Relaxed structures from a DFT study of O on C's site at the Si core of the basal 30° Shockley partial in SiC (P63mc)

They can include metastable forms and reference structures, such as a clean host or a free molecule. Learned potentials proposed many of the starting structures, and made any amorphous part.

The defect in the dipole's cell (C447OSi448), relaxed in r2SCAN:
896
Lattice="19.1785 -20.1684 -0.681 18.2296 20.1684 0.7312 0 0 12.3107" pbc="T T T"
Si 11.867 0.264 0.043
C 19.031 -2.833 0.141
C 24.288 -2.792 0.094
Si 20.788 -2.196 0.103
C 15.391 -0.33 0.079
C 17.269 -17.958 0.199
Si 20.835 -17.331 0.201
C 20.891 -5.352 0.23
Si 19.098 -4.727 0.218
Si 15.486 -2.219 0.185
Si 25.99 -2.013 0.221
C 15.551 -15.437 0.288
C 20.887 -15.441 0.253
Si 19.113 -14.809 0.263
C 19.141 -12.913 0.292
C 24.502 -12.924 0.318
Si 15.584 -12.29 0.324
Si 20.925 -12.288 0.293
C 15.592 -10.405 0.323
C 20.932 -10.397 0.303
Si 17.369 -9.773 0.3
Si 22.713 -9.76 0.326
C 17.362 -7.88 0.28
C 22.705 -7.86 0.317
Si 15.582 -7.262 0.294
Si 20.916 -7.242 0.279
C 15.561 -5.376 0.265
Si 13.78 -4.756 0.307
Si 24.453 -4.667 0.273
C 13.738 -2.863 0.271
Si 10.249 -2.318 0.335
C 13.805 -12.907 0.363
C 10.258 -10.392 0.424
C 26.29 -10.4 0.394
Si 12.037 -9.776 0.373
C 12.034 -7.894 0.353
Si 10.254 -7.286 0.415
Si 26.292 -7.193 0.425
C 10.25 -5.414 0.419
C 26.303 -5.232 0.43
Si 28.072 -9.769 0.462
C 28.072 -7.853 0.497
Si 8.48 -4.785 0.495
C 8.486 -2.906 0.536
C 31.687 -5.357 0.618
Si 29.912 -4.719 0.566
Si 8.667 0.248 0.592
C 3.222 -2.844 0.672
C 29.928 -2.818 0.664
Si 5 -2.221 0.654
Si 31.765 -2.197 0.721
C 5.074 -0.326 0.752
Si 3.326 0.314 0.782
Si 35.423 0.32 0.848
C 31.876 -0.304 0.854
Si 30.129 0.323 0.919
C 3.425 2.204 0.878
Si 7.05 2.789 0.941
C 8.847 2.115 0.99
C 30.193 2.225 1.034
Si 33.738 2.842 0.968
C 7.09 4.687 1
Si 5.303 5.34 0.969
Si 7.112 7.862 1.047
Si 28.475 2.968 1.133
Si 10.697 5.296 1.125
Si 32.015 5.37 1.07
C 10.691 7.211 1.129
C 28.488 4.825 1.157
Si 26.708 5.422 1.23
C 26.708 7.299 1.225
Si 12.475 7.849 1.21
Si 28.488 7.903 1.168
C 12.47 9.748 1.222
Si 24.928 10.4 1.224
C 24.93 12.281 1.221
C 24.98 2.292 1.296
C 12.496 4.683 1.259
C 23.175 4.765 1.31
Si 16.076 5.348 1.325
Si 21.399 5.379 1.333
C 16.053 7.245 1.284
C 21.382 7.269 1.304
Si 17.828 7.876 1.303
Si 23.153 7.899 1.279
C 17.821 9.765 1.294
C 23.15 9.778 1.263
Si 14.254 10.385 1.268
Si 19.599 10.399 1.293
C 14.262 12.286 1.292
C 19.608 12.292 1.302
Si 12.484 12.914 1.263
Si 17.833 12.914 1.314
Si 23.161 12.909 1.27
C 17.859 14.804 1.348
C 23.177 14.792 1.302
Si 21.414 15.431 1.341
Si 25.04 0.41 1.387
C 14.338 2.189 1.417
C 19.701 2.219 1.414
Si 12.522 2.785 1.351
Si 17.914 2.838 1.417
Si 23.209 2.882 1.353
C 17.863 4.727 1.352
Si 16.089 15.436 1.352
C 16.139 17.332 1.415
Si 17.928 17.963 1.427
C 23.323 -0.285 1.491
Si 19.799 0.323 1.517
C 18.004 19.859 1.504
Si 23.433 -2.179 1.627
C 18.052 -0.32 1.562
Si 14.449 0.298 1.593
C 19.931 -17.959 1.726
Si 18.166 -17.329 1.745
C 16.387 -2.846 1.724
C 21.683 -2.821 1.67
Si 18.141 -2.209 1.674
C 12.66 -0.352 1.69
C 18.215 -15.44 1.797
Si 16.445 -14.807 1.826
Si 21.792 -14.814 1.801
C 21.819 -12.914 1.831
Si 18.251 -12.29 1.835
C 18.26 -10.402 1.839
Si 20.039 -9.767 1.838
C 14.695 -7.882 1.843
C 20.03 -7.871 1.821
Si 18.247 -7.252 1.812
C 18.223 -5.364 1.772
C 23.575 -5.336 1.808
Si 16.438 -4.739 1.786
Si 21.77 -4.715 1.764
Si 12.826 -2.235 1.803
C 16.471 -12.915 1.855
Si 12.923 -12.278 1.911
Si 23.607 -12.291 1.854
C 12.928 -10.4 1.904
C 23.611 -10.393 1.872
Si 14.702 -9.773 1.864
Si 25.395 -9.758 1.923
C 25.389 -7.843 1.938
Si 12.914 -7.267 1.88
Si 23.594 -7.228 1.859
C 12.894 -5.38 1.863
Si 11.114 -4.759 1.941
C 11.066 -2.833 1.948
Si 9.365 -9.775 1.971
C 9.363 -7.899 1.959
Si 7.591 -7.276 2.02
C 7.599 -5.4 2.044
Si 27.283 -4.776 2.007
Si 28.995 -7.264 2.056
C 29.037 -5.371 2.088
Si 5.84 -4.749 2.107
Si 7.665 -2.259 2.118
Si 32.599 -4.73 2.183
C 5.877 -2.855 2.166
Si 2.351 -2.208 2.222
C 7.826 -0.366 2.196
O 27.648 -3.056 2.301
C 32.65 -2.832 2.256
Si 29.221 -2.224 2.283
Si 34.445 -2.204 2.283
C 2.421 -0.313 2.299
Si 0.669 0.319 2.324
Si 6.025 0.288 2.28
Si 27.632 0.54 2.313
C 34.524 -0.309 2.377
Si 32.764 0.325 2.417
C 6.125 2.176 2.448
Si 4.344 2.821 2.434
C 29.254 -0.346 2.477
C 32.844 2.215 2.502
C 4.394 4.715 2.492
Si 9.78 2.727 2.62
Si 31.089 2.852 2.57
C 9.79 4.646 2.628
C 31.123 4.743 2.614
Si 8 5.31 2.563
C 8.008 7.223 2.59
C 27.619 2.358 2.692
Si 29.368 5.414 2.689
C 29.376 7.293 2.699
Si 9.794 7.847 2.659
C 9.792 9.753 2.689
Si 26.163 -2.077 2.795
Si 25.848 2.92 2.81
C 25.828 4.793 2.788
Si 13.395 5.327 2.8
Si 24.053 5.399 2.834
C 13.376 7.228 2.764
C 18.721 7.255 2.848
C 24.043 7.284 2.814
Si 15.156 7.862 2.813
Si 20.493 7.886 2.843
Si 25.818 7.904 2.771
C 15.148 9.755 2.812
C 20.487 9.771 2.829
C 25.816 9.778 2.755
Si 11.58 10.378 2.756
Si 16.93 10.392 2.832
Si 22.264 10.403 2.808
C 11.592 12.28 2.789
C 16.94 12.288 2.848
C 22.27 12.291 2.811
Si 15.162 12.91 2.841
Si 20.499 12.915 2.842
C 26.044 -0.214 2.922
C 11.605 2.135 2.894
C 22.351 2.235 2.912
Si 15.237 2.823 2.944
Si 20.572 2.85 2.939
C 15.19 4.712 2.865
C 20.525 4.738 2.884
Si 18.743 5.361 2.884
C 15.191 14.802 2.877
C 20.521 14.801 2.875
Si 18.755 15.435 2.896
Si 22.441 0.339 3.02
C 17.034 2.206 2.966
C 18.8 17.329 2.956
C 15.399 -0.334 3.123
C 20.693 -0.308 3.074
Si 17.145 0.311 3.077
C 19.04 -2.833 3.229
C 24.442 -2.799 3.161
Si 20.802 -2.195 3.197
C 17.27 -17.958 3.276
Si 20.836 -17.332 3.277
C 20.888 -15.441 3.33
Si 19.113 -14.809 3.34
C 15.561 -5.377 3.34
C 20.893 -5.353 3.312
Si 19.101 -4.727 3.3
Si 24.486 -4.694 3.331
C 13.739 -2.868 3.328
Si 15.487 -2.223 3.251
Si 11.789 0.254 3.291
C 15.552 -15.437 3.365
C 13.806 -12.907 3.439
C 19.141 -12.914 3.369
C 24.5 -12.922 3.396
Si 15.585 -12.29 3.4
Si 20.925 -12.289 3.371
C 15.593 -10.406 3.398
C 20.933 -10.397 3.38
Si 12.037 -9.776 3.449
Si 17.369 -9.773 3.377
Si 22.714 -9.761 3.404
C 12.034 -7.894 3.43
C 17.362 -7.88 3.356
C 22.706 -7.86 3.396
Si 15.582 -7.262 3.372
Si 20.917 -7.243 3.359
Si 13.782 -4.759 3.379
C 10.257 -10.391 3.502
C 26.289 -10.403 3.471
Si 28.075 -9.776 3.542
Si 10.254 -7.288 3.483
Si 26.29 -7.225 3.495
C 10.248 -5.417 3.489
C 26.296 -5.312 3.472
C 28.076 -7.866 3.573
Si 8.477 -4.791 3.584
C 8.473 -2.917 3.646
Si 10.227 -2.317 3.595
C 31.707 -5.371 3.702
Si 29.943 -4.731 3.68
C 3.222 -2.844 3.744
Si 5.001 -2.22 3.723
C 30.039 -2.837 3.791
Si 31.807 -2.196 3.829
C 5.083 -0.325 3.795
Si 3.33 0.313 3.84
Si 8.592 0.263 3.842
Si 35.426 0.32 3.927
C 31.867 -0.3 3.95
Si 30.1 0.334 4.029
C 3.428 2.203 3.953
Si 7.036 2.804 4.026
Si 33.739 2.843 4.045
Si 5.299 5.344 4.047
C 8.811 2.139 4.087
C 30.202 2.226 4.11
C 7.082 4.697 4.079
Si 32.017 5.37 4.146
Si 7.111 7.86 4.125
C 10.216 -0.507 4.157
Si 28.471 2.919 4.221
C 28.485 4.797 4.237
Si 10.699 5.296 4.199
C 10.691 7.21 4.206
Si 28.487 7.905 4.245
C 12.502 4.687 4.33
Si 26.712 5.414 4.309
C 26.71 7.294 4.303
Si 12.476 7.847 4.289
C 12.471 9.745 4.304
C 23.151 9.777 4.34
Si 14.256 10.382 4.347
Si 24.928 10.4 4.301
C 24.931 12.282 4.298
Si 12.492 12.906 4.345
Si 23.161 12.91 4.345
C 25.001 2.253 4.369
Si 12.535 2.795 4.423
Si 23.226 2.863 4.428
C 17.862 4.725 4.43
C 23.182 4.753 4.387
Si 16.075 5.347 4.403
Si 21.404 5.373 4.41
C 16.052 7.243 4.363
C 21.384 7.265 4.382
Si 17.828 7.874 4.381
Si 23.154 7.897 4.356
C 17.821 9.763 4.372
Si 19.599 10.398 4.371
C 14.268 12.281 4.371
C 19.608 12.292 4.38
Si 17.834 12.913 4.393
C 17.861 14.803 4.427
C 23.177 14.793 4.375
Si 16.092 15.435 4.432
Si 21.414 15.432 4.417
Si 25.129 0.351 4.469
C 14.354 2.191 4.488
C 19.699 2.217 4.492
Si 17.912 2.835 4.495
C 16.143 17.331 4.496
Si 17.93 17.963 4.507
C 18.036 -0.319 4.642
C 23.372 -0.293 4.551
Si 19.792 0.322 4.596
C 18.006 19.859 4.583
C 21.75 -2.817 4.739
Si 23.539 -2.175 4.713
C 12.844 -0.367 4.745
Si 14.533 0.297 4.655
C 19.934 -17.96 4.804
Si 18.167 -17.33 4.824
Si 21.79 -4.712 4.837
C 16.378 -2.843 4.803
Si 18.137 -2.208 4.753
C 18.215 -15.44 4.875
Si 16.445 -14.807 4.904
Si 21.789 -14.81 4.88
C 16.47 -12.914 4.932
C 21.817 -12.913 4.909
Si 18.251 -12.29 4.913
Si 23.606 -12.292 4.933
C 18.259 -10.402 4.916
Si 14.707 -9.779 4.942
Si 20.038 -9.767 4.916
C 14.705 -7.895 4.92
C 20.029 -7.871 4.899
Si 18.245 -7.253 4.89
Si 23.602 -7.226 4.937
C 12.927 -5.42 4.94
C 18.22 -5.364 4.85
C 23.594 -5.328 4.88
Si 16.434 -4.738 4.864
C 27.256 -2.748 4.933
Si 12.87 -2.262 4.876
Si 12.924 -12.277 4.988
C 12.929 -10.399 4.981
C 23.611 -10.395 4.951
Si 9.367 -9.771 5.049
Si 25.395 -9.76 5.003
C 9.366 -7.891 5.037
C 25.391 -7.849 5.016
Si 12.93 -7.287 4.957
Si 11.153 -4.838 5.015
Si 27.214 -4.629 5.02
C 11.165 -3.009 5.017
Si 7.59 -7.278 5.099
Si 28.976 -7.234 5.133
C 7.591 -5.405 5.125
C 28.993 -5.338 5.16
Si 5.83 -4.755 5.185
C 5.844 -2.869 5.246
Si 7.602 -2.251 5.199
Si 32.605 -4.731 5.266
C 32.674 -2.836 5.35
Si 2.358 -2.208 5.301
Si 29.025 -2.171 5.274
C 7.614 -0.357 5.297
Si 34.455 -2.204 5.37
C 2.44 -0.312 5.376
Si 0.677 0.318 5.402
Si 5.929 0.304 5.372
C 29.173 -0.275 5.537
C 34.533 -0.308 5.455
Si 32.778 0.329 5.488
C 6.101 2.19 5.529
Si 4.333 2.833 5.515
C 32.849 2.218 5.58
Si 31.094 2.856 5.644
C 4.388 4.722 5.57
Si 8.002 5.311 5.641
Si 9.799 2.74 5.688
C 9.796 4.653 5.705
C 31.125 4.746 5.69
C 8.008 7.223 5.669
Si 9.794 7.846 5.738
C 27.593 2.368 5.77
Si 29.37 5.417 5.757
C 13.375 7.225 5.844
C 29.377 7.294 5.772
Si 25.818 7.905 5.847
C 9.791 9.751 5.769
C 25.817 9.78 5.832
Si 11.575 10.385 5.834
C 10.243 -0.516 5.897
Si 25.837 2.923 5.882
C 15.188 4.712 5.945
C 25.822 4.796 5.865
Si 13.392 5.323 5.881
Si 24.051 5.4 5.911
C 18.722 7.255 5.926
C 24.042 7.285 5.892
Si 15.155 7.862 5.892
Si 20.495 7.884 5.92
C 15.148 9.754 5.891
C 20.488 9.771 5.907
Si 16.93 10.391 5.911
Si 22.264 10.403 5.885
C 11.58 12.29 5.865
C 16.94 12.287 5.927
C 22.272 12.292 5.889
Si 15.164 12.909 5.921
Si 20.5 12.915 5.919
C 25.954 -0.285 6.023
C 11.636 2.154 5.953
C 17.03 2.206 6.047
C 22.359 2.228 5.985
Si 15.232 2.822 6.024
Si 20.577 2.847 6.013
C 20.527 4.736 5.96
Si 18.745 5.36 5.961
C 15.196 14.8 5.958
C 20.523 14.802 5.953
Si 18.756 15.436 5.975
C 18.803 17.331 6.035
C 20.706 -0.31 6.141
Si 22.46 0.332 6.082
Si 27.594 0.547 6.137
C 15.389 -0.33 6.233
Si 11.866 0.265 6.198
Si 17.139 0.312 6.173
C 19.054 -2.832 6.296
C 24.445 -2.797 6.305
Si 15.485 -2.219 6.339
Si 20.824 -2.198 6.262
Si 26.233 -2.139 6.317
C 17.27 -17.958 6.355
Si 20.835 -17.332 6.357
C 15.551 -15.437 6.444
C 20.887 -15.441 6.409
Si 19.113 -14.809 6.419
C 19.141 -12.913 6.447
Si 20.926 -12.288 6.449
C 17.361 -7.881 6.435
Si 15.582 -7.262 6.449
Si 20.92 -7.241 6.434
C 15.56 -5.377 6.42
C 20.9 -5.351 6.384
Si 19.106 -4.728 6.373
Si 24.485 -4.69 6.425
C 13.737 -2.863 6.425
C 13.805 -12.907 6.517
C 24.502 -12.925 6.474
Si 15.584 -12.29 6.48
C 15.592 -10.406 6.478
C 20.933 -10.396 6.458
Si 12.037 -9.776 6.528
Si 17.369 -9.773 6.456
Si 22.715 -9.759 6.481
C 12.034 -7.894 6.508
C 22.709 -7.856 6.473
C 26.29 -5.298 6.538
Si 13.78 -4.757 6.462
Si 10.248 -2.318 6.49
C 10.258 -10.392 6.579
C 26.29 -10.402 6.551
Si 28.073 -9.769 6.618
Si 10.254 -7.286 6.57
Si 26.291 -7.205 6.566
C 10.249 -5.414 6.574
C 28.071 -7.858 6.65
Si 8.48 -4.785 6.65
Si 29.906 -4.7 6.731
C 8.486 -2.906 6.691
Si 8.666 0.248 6.748
C 31.684 -5.355 6.775
C 3.222 -2.844 6.828
C 29.961 -2.806 6.81
Si 5 -2.221 6.809
Si 31.764 -2.196 6.88
C 5.074 -0.326 6.907
Si 3.326 0.314 6.938
C 31.885 -0.3 7.01
Si 35.424 0.321 7.006
C 3.425 2.204 7.034
Si 30.144 0.338 7.081
C 8.847 2.115 7.146
Si 7.05 2.789 7.097
Si 33.738 2.843 7.124
Si 5.303 5.34 7.124
C 30.201 2.238 7.185
C 7.09 4.687 7.156
Si 32.015 5.37 7.225
Si 7.112 7.862 7.203
Si 28.478 2.969 7.291
C 28.49 4.826 7.312
Si 10.697 5.296 7.281
C 10.691 7.211 7.286
Si 28.488 7.904 7.322
C 12.496 4.683 7.415
Si 26.709 5.422 7.384
C 16.053 7.244 7.441
C 26.709 7.299 7.379
Si 12.474 7.85 7.367
Si 23.154 7.898 7.433
C 12.468 9.75 7.382
C 23.151 9.778 7.418
Si 14.253 10.386 7.424
Si 19.599 10.399 7.448
Si 24.928 10.4 7.379
C 14.26 12.287 7.448
C 24.93 12.281 7.377
Si 12.48 12.919 7.419
Si 23.161 12.909 7.425
C 24.995 2.255 7.451
Si 12.522 2.785 7.507
Si 23.22 2.866 7.507
C 17.863 4.726 7.507
C 23.18 4.755 7.464
Si 16.076 5.348 7.48
Si 21.402 5.374 7.488
C 21.384 7.266 7.46
Si 17.829 7.875 7.459
C 17.821 9.764 7.45
C 19.608 12.292 7.458
Si 17.834 12.914 7.471
C 17.861 14.803 7.506
C 23.177 14.792 7.458
Si 16.092 15.436 7.512
Si 21.414 15.431 7.497
Si 25.071 0.352 7.563
C 14.338 2.189 7.572
C 19.7 2.217 7.565
Si 17.914 2.837 7.57
C 16.145 17.332 7.581
Si 17.93 17.964 7.588
C 18.051 -0.321 7.712
C 23.337 -0.294 7.651
Si 14.448 0.298 7.748
Si 19.799 0.322 7.665
C 18.006 19.859 7.661
C 21.728 -2.819 7.826
Si 18.142 -2.21 7.821
Si 23.504 -2.178 7.807
C 12.659 -0.352 7.845
C 19.931 -17.958 7.882
Si 18.166 -17.329 7.902
C 18.224 -5.366 7.924
Si 16.439 -4.74 7.939
Si 21.784 -4.714 7.918
C 16.387 -2.847 7.875
C 18.215 -15.44 7.953
Si 16.445 -14.807 7.982
Si 21.792 -14.813 7.957
C 16.471 -12.914 8.01
C 21.82 -12.914 7.986
Si 18.251 -12.29 7.991
Si 23.607 -12.29 8.009
C 18.26 -10.402 7.994
C 23.612 -10.392 8.028
Si 14.702 -9.773 8.02
Si 20.039 -9.767 7.993
C 14.694 -7.882 7.998
C 20.031 -7.871 7.975
Si 12.913 -7.267 8.035
Si 18.248 -7.253 7.966
Si 23.601 -7.223 8.018
C 12.893 -5.381 8.018
C 23.585 -5.329 7.967
C 27.206 -2.713 8.013
Si 12.825 -2.235 7.957
Si 12.923 -12.278 8.067
C 12.928 -10.4 8.059
Si 9.365 -9.775 8.127
Si 25.396 -9.753 8.08
C 9.363 -7.899 8.114
C 25.392 -7.84 8.094
Si 11.113 -4.759 8.096
Si 27.193 -4.641 8.088
C 11.065 -2.833 8.103
Si 7.591 -7.276 8.175
Si 28.969 -7.222 8.207
C 7.599 -5.401 8.2
C 28.979 -5.318 8.233
Si 5.84 -4.749 8.262
Si 32.587 -4.724 8.339
C 5.877 -2.855 8.322
Si 7.665 -2.259 8.273
Si 29.047 -2.161 8.336
C 32.636 -2.827 8.418
Si 2.352 -2.208 8.379
Si 34.436 -2.202 8.444
C 7.826 -0.366 8.351
Si 6.025 0.288 8.435
C 2.421 -0.313 8.455
C 34.524 -0.307 8.535
Si 0.669 0.32 8.48
Si 27.628 0.552 8.498
C 29.268 -0.292 8.625
Si 32.764 0.327 8.573
C 6.125 2.176 8.604
Si 4.344 2.821 8.59
C 4.394 4.715 8.647
C 32.844 2.217 8.659
Si 31.089 2.858 8.726
Si 8 5.311 8.719
C 8.008 7.224 8.747
Si 9.78 2.728 8.776
C 9.79 4.646 8.784
C 31.123 4.747 8.77
Si 29.368 5.417 8.844
Si 9.793 7.85 8.816
C 9.789 9.756 8.846
C 27.613 2.373 8.853
C 25.826 4.801 8.938
C 13.376 7.229 8.92
C 29.376 7.295 8.854
Si 25.818 7.905 8.925
C 25.816 9.779 8.91
Si 11.572 10.391 8.911
C 11.573 12.299 8.942
C 11.605 2.135 9.049
Si 25.845 2.93 8.957
C 15.189 4.713 9.02
C 20.523 4.739 9.038
Si 13.394 5.328 8.955
Si 18.742 5.362 9.038
Si 24.051 5.402 8.987
C 18.72 7.256 9.003
C 24.042 7.286 8.969
Si 15.155 7.864 8.969
Si 20.493 7.886 8.997
C 15.147 9.757 8.968
C 20.487 9.772 8.984
Si 16.928 10.393 8.988
Si 22.264 10.403 8.962
C 16.936 12.29 9.004
C 22.271 12.291 8.966
Si 15.158 12.914 8.997
Si 20.499 12.915 8.997
C 15.184 14.806 9.034
C 20.522 14.802 9.031
C 26.035 -0.234 9.125
C 17.034 2.206 9.119
C 22.346 2.236 9.062
Si 15.236 2.823 9.099
Si 20.569 2.851 9.09
Si 18.755 15.436 9.053
C 18.801 17.33 9.115
C 20.682 -0.308 9.22
Si 17.144 0.31 9.229
Si 22.426 0.341 9.166
Si 20.79 -2.197 9.334
C 15.399 -0.335 9.277
C 17.269 -17.958 9.432
Si 20.836 -17.332 9.433
C 19.031 -2.834 9.372
C 24.432 -2.779 9.391
Si 15.486 -2.223 9.403
Si 11.789 0.254 9.446
C 15.551 -15.437 9.522
C 20.888 -15.441 9.486
Si 19.113 -14.809 9.496
C 19.141 -12.913 9.525
Si 20.926 -12.288 9.526
C 20.933 -10.396 9.536
Si 17.369 -9.773 9.532
C 17.362 -7.88 9.51
Si 15.582 -7.262 9.526
Si 20.918 -7.243 9.512
C 15.561 -5.377 9.494
C 20.894 -5.354 9.463
Si 13.782 -4.759 9.534
Si 19.1 -4.728 9.451
Si 24.477 -4.679 9.508
C 13.739 -2.868 9.481
Si 26.218 -2.099 9.461
C 13.805 -12.907 9.596
C 24.5 -12.92 9.551
Si 15.584 -12.29 9.556
C 15.592 -10.406 9.553
C 26.289 -10.396 9.629
Si 12.037 -9.776 9.604
Si 22.715 -9.759 9.559
C 12.034 -7.894 9.585
C 22.707 -7.859 9.551
Si 10.254 -7.287 9.638
Si 26.29 -7.194 9.644
C 10.248 -5.417 9.645
C 26.286 -5.28 9.626
C 10.257 -10.389 9.657
Si 28.072 -9.764 9.695
C 28.069 -7.85 9.728
Si 8.477 -4.791 9.739
Si 29.891 -4.697 9.809
C 8.474 -2.917 9.801
Si 10.227 -2.317 9.751
C 31.673 -5.351 9.852
C 3.224 -2.844 9.9
C 29.918 -2.802 9.903
Si 5.002 -2.22 9.879
Si 31.739 -2.189 9.961
C 5.083 -0.325 9.951
Si 3.33 0.313 9.995
Si 8.592 0.263 9.997
C 31.858 -0.296 10.104
Si 35.424 0.32 10.083
C 3.428 2.203 10.109
Si 30.097 0.348 10.171
C 8.811 2.139 10.242
Si 7.036 2.804 10.182
Si 33.738 2.843 10.201
C 7.082 4.697 10.235
Si 5.3 5.346 10.202
C 10.216 -0.507 10.313
C 30.199 2.237 10.269
Si 32.016 5.37 10.303
Si 7.111 7.865 10.281
Si 28.468 2.929 10.377
C 28.484 4.804 10.393
Si 10.699 5.297 10.355
C 10.691 7.212 10.362
Si 12.474 7.851 10.444
Si 28.487 7.907 10.401
C 24.978 2.298 10.512
C 12.502 4.687 10.485
C 23.173 4.766 10.541
Si 26.71 5.42 10.462
C 16.052 7.244 10.518
C 21.381 7.27 10.537
C 26.709 7.299 10.457
Si 17.828 7.876 10.536
Si 23.153 7.9 10.51
C 12.467 9.753 10.458
C 17.82 9.765 10.527
C 23.151 9.779 10.495
Si 14.251 10.388 10.501
Si 19.599 10.4 10.525
Si 24.928 10.401 10.456
C 14.256 12.29 10.526
C 19.607 12.293 10.535
C 24.931 12.282 10.453
Si 12.475 12.923 10.496
Si 17.832 12.914 10.547
Si 23.161 12.91 10.501
C 23.177 14.793 10.531
Si 25.068 0.418 10.597
C 14.355 2.191 10.644
C 19.697 2.218 10.646
Si 12.536 2.795 10.578
Si 17.91 2.836 10.65
Si 23.209 2.883 10.578
C 17.861 4.726 10.585
Si 16.074 5.347 10.558
Si 21.398 5.38 10.565
C 17.858 14.804 10.582
Si 16.088 15.437 10.586
Si 21.414 15.432 10.572
C 23.329 -0.276 10.7
Si 19.785 0.322 10.747
C 16.137 17.332 10.653
Si 17.927 17.964 10.663
C 18.005 19.859 10.74
C 18.031 -0.319 10.795
Si 14.534 0.297 10.81
C 21.683 -2.817 10.884
Si 18.13 -2.209 10.901
Si 23.44 -2.167 10.855
C 12.845 -0.367 10.901
C 19.934 -17.96 10.959
Si 18.167 -17.33 10.979
C 18.215 -15.44 11.03
Si 21.79 -14.809 11.035
Si 18.245 -7.252 11.044
C 18.219 -5.364 11.003
C 23.582 -5.333 11.043
Si 16.433 -4.738 11.018
Si 21.775 -4.711 10.992
C 16.373 -2.843 10.955
Si 12.871 -2.262 11.031
Si 16.445 -14.807 11.06
C 16.47 -12.914 11.088
C 21.819 -12.911 11.064
Si 12.924 -12.277 11.144
Si 18.251 -12.29 11.068
Si 23.608 -12.289 11.088
C 12.929 -10.398 11.137
C 18.259 -10.402 11.072
C 23.614 -10.389 11.106
Si 14.707 -9.778 11.097
Si 20.038 -9.767 11.07
C 14.706 -7.895 11.075
C 20.029 -7.871 11.053
Si 12.931 -7.287 11.112
Si 23.597 -7.223 11.094
C 12.927 -5.419 11.095
Si 9.367 -9.771 11.205
Si 25.398 -9.749 11.16
C 9.366 -7.891 11.193
C 25.395 -7.825 11.177
Si 11.154 -4.838 11.17
Si 27.183 -4.617 11.185
C 11.166 -3.009 11.173
C 27.15 -2.693 11.155
Si 7.59 -7.278 11.255
Si 28.966 -7.221 11.285
C 7.591 -5.405 11.28
C 28.97 -5.314 11.315
Si 5.831 -4.755 11.34
Si 32.59 -4.728 11.41
C 5.845 -2.869 11.401
Si 7.602 -2.251 11.355
Si 28.986 -2.143 11.434
C 32.635 -2.832 11.486
Si 2.358 -2.208 11.456
Si 34.436 -2.203 11.517
C 7.614 -0.357 11.452
C 2.439 -0.312 11.531
Si 5.929 0.304 11.527
C 34.527 -0.308 11.609
Si 0.677 0.318 11.557
Si 32.772 0.327 11.64
C 29.156 -0.265 11.684
C 6.101 2.19 11.684
C 32.845 2.216 11.737
Si 4.333 2.834 11.67
C 4.388 4.723 11.725
Si 9.799 2.74 11.843
Si 31.09 2.854 11.801
C 31.123 4.744 11.849
Si 8.002 5.312 11.796
C 8.009 7.224 11.824
C 27.583 2.376 11.925
C 9.796 4.653 11.86
Si 29.369 5.419 11.913
C 29.377 7.295 11.928
Si 9.794 7.849 11.892
C 9.789 9.757 11.923
Si 25.826 2.94 12.032
C 25.819 4.808 12.019
Si 13.392 5.324 12.036
C 13.375 7.227 11.998
C 24.041 7.29 12.047
Si 15.155 7.863 12.046
Si 25.818 7.906 12.003
C 15.147 9.757 12.044
C 25.817 9.781 11.988
Si 11.572 10.391 11.989
Si 22.264 10.404 12.04
C 11.572 12.301 12.021
C 22.272 12.293 12.044
C 10.243 -0.515 12.053
C 25.876 -0.185 12.13
C 11.636 2.154 12.109
C 22.351 2.241 12.142
C 15.188 4.712 12.101
C 20.523 4.74 12.116
Si 18.742 5.362 12.116
Si 24.047 5.408 12.065
C 18.72 7.256 12.081
Si 20.493 7.888 12.075
C 20.487 9.773 12.062
Si 16.929 10.393 12.065
C 16.937 12.29 12.081
Si 15.159 12.913 12.073
Si 20.5 12.916 12.074
C 15.185 14.805 12.109
C 20.523 14.803 12.108
Si 18.756 15.436 12.129
Si 22.437 0.346 12.236
C 17.032 2.206 12.203
Si 15.233 2.822 12.18
Si 20.57 2.852 12.169
C 18.803 17.331 12.189
C 20.69 -0.307 12.298
Si 17.14 0.312 12.329
Si 27.565 0.551 12.274
